Relaxed structures: PtSTe on PtTeS

In the stack, the two sheets are strained by up to about 3% to share a cell.

The stack (14 Pt, 14 S and 14 Te atoms), relaxed in r2SCAN+rVV10:
42
Lattice="9.9372 0 0 -4.9686 8.6058 0 0 0 22.7173" pbc="T T F"
Te 2.129 0.41 6.999
Te 8.515 1.642 6.998
Te 4.967 2.867 7
Te 1.418 4.096 6.992
Te -2.129 5.331 6.995
Te 4.259 6.555 6.998
Te 0.715 7.786 6.995
Pt 9.935 0.001 8.444
Pt 6.388 1.23 8.449
Pt 2.839 2.459 8.447
Pt -0.712 3.689 8.445
Pt 5.679 4.915 8.446
Pt 2.13 6.145 8.444
Pt -1.417 7.379 8.444
S -3.539 6.971 9.637
S 4.256 0.828 9.66
S 0.696 2.054 9.65
S 7.102 3.277 9.663
S 3.553 4.504 9.659
S 0.004 5.738 9.663
S 2.834 8.181 9.65
Te 8.118 0.593 13.069
Te 1.743 1.806 13.068
Te 5.276 3.036 13.057
Te -1.113 4.264 13.057
Te 2.437 5.502 13.059
Te 5.981 6.721 13.082
Te -0.398 7.955 13.06
Pt 0.309 0.172 14.509
Pt 3.862 1.399 14.51
Pt 7.406 2.631 14.511
Pt 1.02 3.857 14.503
Pt 4.566 5.085 14.51
Pt -1.818 6.316 14.507
Pt 1.729 7.547 14.507
S 5.991 0.989 15.72
S -0.401 2.221 15.716
S 3.146 3.445 15.717
S 6.697 4.68 15.718
S 0.311 5.907 15.713
S 3.859 7.137 15.717
S -2.528 8.365 15.717
